Relaxed structures: amorphous La50Hf29Zr21 oxide

A learned potential made each cell by melting and quenching, and DFT then relaxed it at 0 K.

A cell of the glass, with its volume free (Hf11La18O63Zr7), relaxed in r2SCAN+rVV10:
99
Lattice="11.3768 0 0 0 11.3768 0 0 0 11.3768" pbc="T T T"
Hf 7.757 1.125 0.01
O 10.094 8.429 0.084
O 5.88 0.344 0.314
O 4.213 3.147 0.426
O 8.558 10.709 0.533
O 6.581 7.984 0.661
O 0.281 10.7 0.662
O 1.918 8.371 0.764
O 7.298 5.275 0.999
O 4.821 5.607 0.988
O 8.547 2.352 1.276
O 1.627 3.184 1.546
Hf 10.001 9.816 1.565
La 5.737 9.923 1.713
O 3.25 10.573 1.703
O 4.337 7.97 2.047
La 9.466 4.683 2.21
Zr 6.193 6.635 2.226
La 0.849 1.174 2.351
La 3.235 4.632 2.494
Hf 2.612 8.84 2.666
O 10.168 0.028 2.846
O 11.306 6.08 2.824
O 7.106 0.361 3.063
O 10.601 2.68 3.164
O 9.57 8.784 3.247
Hf 8.772 1.541 3.278
O 7.92 6.19 3.417
O 6.474 8.442 3.547
O 5.083 5.758 3.746
O 1.236 9.996 3.714
O 4.106 2.99 3.832
O 8.182 3.345 3.912
O 2.434 7.222 3.936
O 3.927 9.804 4.273
O 1.711 4.391 4.543
Zr 8.19 7.872 4.465
O 1.5 1.196 4.617
Zr 0.773 6.158 4.552
La 6.244 3.96 4.85
La 6.012 11.17 5.018
La 10.443 10.312 5.08
O 9.402 1.059 5.209
La 4.548 7.553 5.227
Hf 2.791 2.736 5.346
Zr 2.458 10.817 5.28
O 7.953 9.898 5.51
La 10.715 3.12 5.619
O 10.507 5.532 5.686
O 6.508 1.742 6.008
O 6.824 7.313 6.122
O 9.556 8.185 6.102
O 3.545 0.949 6.223
O 3.997 3.771 6.541
O 1.044 10.17 6.488
O 1.055 7.166 6.559
O 1.388 3.025 6.895
O 6.605 4.404 7.079
O 3.47 9.376 7.145
O 4.419 6.388 7.151
Hf 7.706 8.846 7.335
O 6.221 10.382 7.285
La 8.517 0.96 7.434
Hf 10.416 6.743 7.366
O 9.347 3.089 7.451
O 10.793 0.487 7.845
La 5.294 2.461 7.816
Hf 1.568 8.683 7.875
Zr 6.31 6.061 8.025
La 2.665 5.123 8.102
O 8.49 7.009 8.223
La 1.572 1.212 8.338
Hf 4.8 9.834 8.556
O 8.601 10.071 8.557
O 11.22 5.473 8.707
O 11.093 8.275 8.658
O 6.103 8.216 8.802
O 4.56 0.437 8.995
O 2.396 7.382 9.158
O 3.326 2.864 9.301
O 1.503 10.243 9.345
La 9.789 3.712 9.585
O 4.884 5.404 9.572
O 7.381 5.11 9.71
La 10.41 10.501 9.735
O 8.907 1.329 9.83
O 0.529 2.678 9.984
O 6.318 2.467 10.28
O 4.08 9.604 10.52
La 8.251 7.098 10.706
Hf 4.505 1.414 10.786
La 0.391 6.799 10.766
O 2.209 5.253 10.904
La 3.992 7.257 10.944
Hf 2.123 3.276 11.007
Zr 5.945 4.414 11.046
O 2.521 0.993 11.11
O 9.966 5.443 11.318
Zr 2.248 10.309 11.293

A cell of the glass, with its volume free (Hf10La18O63Zr8), relaxed in r2SCAN+rVV10:
99
Lattice="11.3404 0 0 0 11.3404 0 0 0 11.3404" pbc="T T T"
O 1.922 10.037 0.129
Zr 3.85 5.242 0.454
Zr 3.875 11.035 0.532
O 0.727 7.628 0.602
O 10.746 10.762 0.634
O 0.906 3.088 0.657
Hf 5.312 8.128 0.726
Zr 8.817 10.097 0.839
La 6.774 1.811 0.882
O 4.69 3.439 0.873
Hf 0.707 5.75 1.112
Zr 10.249 3.273 1.277
O 6.952 9.177 1.256
Hf 0.542 9.365 1.656
O 4.894 6.439 1.755
O 9.856 8.658 1.925
O 4.915 0.76 1.965
La 2.919 2.431 1.962
O 8.026 0.194 2.195
O 8.399 3.41 2.228
O 4.356 9.387 2.173
O 2.391 5.111 2.251
O 2.181 0.02 2.497
O 10.755 5.037 2.546
O 10.862 1.971 2.778
O 1.869 8.513 3.097
O 11.131 10.341 3.342
La 6.381 10.236 3.415
Hf 3.093 9.92 3.757
Hf 0.643 0.684 3.863
La 8.505 5.403 3.879
La 3.766 6.504 3.895
La 8.78 1.712 4.012
O 1.894 2.297 4.188
O 7.462 8.18 4.299
La 0.726 4.391 4.357
O 5.946 5.696 4.377
La 9.607 9.04 4.469
O 6.587 2.488 4.75
O 10.052 6.676 4.899
O 8.02 11.031 4.919
O 4.562 11.081 4.956
O 10.024 3.492 5.14
O 4.062 8.55 5.095
O 1.916 10.862 5.214
O 3.773 3.97 5.317
O 10.755 0.793 5.511
O 1.948 6.063 5.455
Hf 5.787 4.099 5.607
La 3.251 1.703 6.085
O 7.655 4.959 6.167
La 6.72 7.42 6.327
La 6.829 0.705 6.607
O 10.798 9.229 6.603
Hf 10.822 2.419 6.808
O 0.688 4.078 6.841
Zr 4.257 9.77 6.822
O 6.281 9.746 6.921
Zr 2.887 5.067 7.031
La 11.018 6.606 6.989
Hf 0.847 10.671 7.003
O 4.832 5.737 7.102
O 1.253 1.29 7.198
O 8.789 2.239 7.339
O 6.025 3.077 7.391
O 4.57 0.367 7.666
O 8.612 7.868 7.677
O 2.362 9.648 7.771
O 2.976 3.309 8.045
Hf 7.896 4.06 7.965
O 4.754 8.221 8.183
O 1.83 6.181 8.327
O 8.416 11.032 8.274
O 9.725 4.953 8.414
Hf 9.717 9.386 8.474
O 7.099 5.672 8.839
O 11.237 10.719 8.835
O 10.825 2.197 8.897
O 10.936 7.779 9.099
Zr 5.25 6.482 9.166
Zr 8.911 1.408 9.437
La 4.656 2.436 9.428
La 0.619 4.212 9.451
La 6.475 9.977 9.553
O 7.455 2.762 9.666
La 1.989 8.187 9.822
O 4.607 4.736 9.934
La 8.898 6.68 10.066
O 8.805 9.071 10.293
O 6.514 7.553 10.472
O 5.398 0.554 10.646
La 0.684 0.759 10.685
O 7.978 0.171 10.815
O 3.959 7.06 10.754
O 4.521 9.482 10.787
O 1.973 5.366 10.958
O 2.898 1.33 11.109
O 9.744 1.995 11.233
O 10.494 5.077 11.258

A cell of the glass, with its volume free (Hf11La18O63Zr7), relaxed in r2SCAN+rVV10:
99
Lattice="11.3612 0 0 0 11.3612 0 0 0 11.3612" pbc="T T T"
O 9.683 2.346 0.273
O 1.321 0.877 0.351
Hf 2.727 7.852 0.398
O 5.589 0.093 0.581
Zr 11.17 6.581 0.604
La 9.382 9.323 0.796
O 11.084 4.576 0.868
O 4.605 7.55 1.085
Hf 10.886 0.957 1.179
Hf 7.696 2.992 1.266
La 7.164 6.356 1.324
O 3.187 2.503 1.494
O 6.187 4.275 1.494
O 1.564 6.53 1.479
La 3.321 11.277 1.49
O 7.183 9.251 1.659
O 8.86 0.252 1.846
O 9.606 7.117 1.775
La 1.667 4.333 2.242
O 2.43 9.037 2.22
Hf 6.629 11.115 2.325
O 11.166 10.541 2.352
O 6.622 1.837 2.602
O 8.771 3.929 2.647
O 11.325 2.059 2.977
O 5.006 10.378 3.212
La 4.706 3.286 3.289
La 4.187 7.718 3.528
O 2.321 0.214 3.747
O 3.231 5.693 3.717
O 6.899 6.642 3.701
Zr 9.647 11.123 3.744
Hf 1.243 9.546 3.781
O 11.296 4.875 3.967
Hf 9.968 3.335 4.062
O 7.61 10.996 4.121
La 9.849 6.83 4.308
O 0.572 7.743 4.259
O 2.336 3.267 4.392
O 9.255 1.512 4.641
O 9.472 9.248 4.555
Hf 1.253 1.648 4.734
O 0.109 11.062 4.944
O 2.802 9.052 4.987
O 4.76 1.657 5.073
La 7.171 8.838 5.065
O 5.96 3.863 5.178
La 7.074 1.579 5.476
O 8.761 4.222 5.509
La 1.6 5.68 5.554
Zr 6.71 5.663 5.627
La 3.816 11.058 5.623
O 11.185 2.775 5.948
O 5.319 7.154 5.861
O 5.974 10.536 6.061
O 8.187 6.904 6.185
O 10.707 6.221 6.51
O 2.106 1.369 6.569
La 10.201 10.522 6.86
Hf 9.981 4.456 7.115
La 4.353 3.168 7.227
O 8.258 0.579 7.385
O 8.161 9.291 7.353
O 3.079 5.413 7.532
O 6.155 5.047 7.644
O 0.629 4.439 7.704
Zr 0.762 2.344 7.931
Hf 6.694 10.563 7.911
O 5.489 1.014 8.024
La 4.706 6.961 8.213
O 0.002 0.521 8.439
O 10.975 9.074 8.372
La 9.242 7.495 8.484
O 9.991 2.917 8.561
O 2.575 3.034 8.742
O 8.786 5.075 8.675
O 5.435 9.144 8.651
Zr 1.857 5.158 9.29
O 5.204 3.294 9.474
La 9.072 1.017 9.595
Zr 6.833 4.568 9.608
O 2.714 6.986 9.845
La 1.023 10.207 9.892
O 7.043 11.11 9.855
Hf 5.586 1.317 10.047
O 11.187 5.857 9.969
O 0.571 2.994 10.087
O 6.088 6.265 10.171
O 3.656 0.994 10.368
Hf 10.182 4.066 10.441
O 8.234 8.206 10.533
O 7.247 2.415 10.636
Zr 2.459 2.503 10.872
La 5.885 9.123 10.947
O 3.18 9.637 11.001
O 10.416 11.05 10.969
O 2.537 4.522 11.071
O 8.334 4.709 11.244
O 0.462 8.431 11.326

A cell of the glass, with its volume free (Hf11La18O63Zr7), relaxed in r2SCAN+rVV10:
99
Lattice="11.2103 0 0 0 11.2103 0 0 0 11.2103" pbc="T T T"
Zr 9.057 7.077 0.097
O 4.746 7.457 0.228
O 4.196 3.057 0.353
La 8.194 3.432 0.397
O 6.821 1.492 0.607
La 8.685 11.002 0.566
La 1.859 11.12 0.917
O 2.651 5.291 0.98
O 9.66 8.762 0.986
O 10.229 2.525 1.09
Hf 4.738 9.316 1.1
O 9.545 5.464 1.33
O 4.213 0.087 1.376
O 2.746 8.944 1.527
O 6.647 9.821 1.728
O 7.699 7.065 1.795
La 4.837 4.664 1.936
La 0.504 4.487 1.983
O 0.616 7.091 2.118
O 1.552 1.825 2.317
O 7.17 4.192 2.604
La 5.898 0.911 2.684
O 0.193 10.443 2.651
Hf 10.668 8.654 2.787
O 8.462 0.599 2.894
O 4.91 8.241 2.97
Hf 8.535 5.656 3.152
Hf 6.928 8.368 3.218
La 10.563 1.528 3.299
La 2.701 7.296 3.29
O 4.494 2.814 3.383
O 9.708 3.93 3.617
O 8.906 8.841 3.806
O 4.169 5.614 3.943
Zr 2.698 1.86 3.998
O 1.757 3.941 3.999
O 7.024 6.585 4.286
O 3.849 0.168 4.576
O 9.827 6.267 4.718
O 0.29 8.445 4.661
La 7.178 3.283 4.923
O 1.095 0.958 5.046
O 6.507 1.117 5.043
O 6.444 9.52 4.991
La 8.494 10.858 5.111
Zr 3.356 4.458 5.401
O 2.875 7.521 5.548
La 1.932 9.939 5.504
O 9.312 1.893 5.593
La 10.663 4.207 5.784
O 3.079 2.554 5.908
La 5.383 7.378 5.992
O 5.383 3.81 6.128
Hf 10.22 7.725 6.135
Zr 5.263 11.074 6.139
O 1.544 5.063 6.399
O 4.092 9.463 6.568
O 8.329 4.201 6.881
O 9.604 9.569 6.891
O 3.958 5.635 7.009
O 8.205 7.506 6.978
O 0.708 8.105 7.277
O 7.241 11.015 7.289
Zr 2.219 6.698 7.355
O 10.297 6.044 7.517
La 1.824 1.743 7.648
O 1.945 10.629 7.685
La 8.644 1.9 7.938
O 4.476 0.412 7.979
O 6.26 5.91 7.969
Hf 5.194 4.138 8.118
Hf 8.246 5.797 8.083
Hf 7.795 9.246 8.087
O 5.868 8.646 8.207
O 11.004 3.387 8.325
O 10.875 0.896 8.507
Hf 3.641 9.782 8.634
O 3.564 3.119 8.71
O 3.505 7.702 8.784
O 6.516 2.895 8.966
La 11.156 9.894 8.971
O 1.842 5.629 9.202
Hf 11.073 5.169 9.291
Zr 5.425 7.1 9.602
O 8.747 9.849 9.661
O 9.044 5.04 9.836
O 7.591 7.24 9.825
O 4.619 5.224 9.881
O 2.051 9.581 10.078
La 5.07 1.321 10.238
O 8.996 1.848 10.156
O 1.929 1.826 10.253
Hf 11.045 1.993 10.337
O 10.882 7.043 10.297
O 4.785 10.042 10.323
Zr 2.79 3.927 10.453
O 0.605 4.001 10.825
La 2.046 7.401 10.999
O 10.986 0.105 11.066
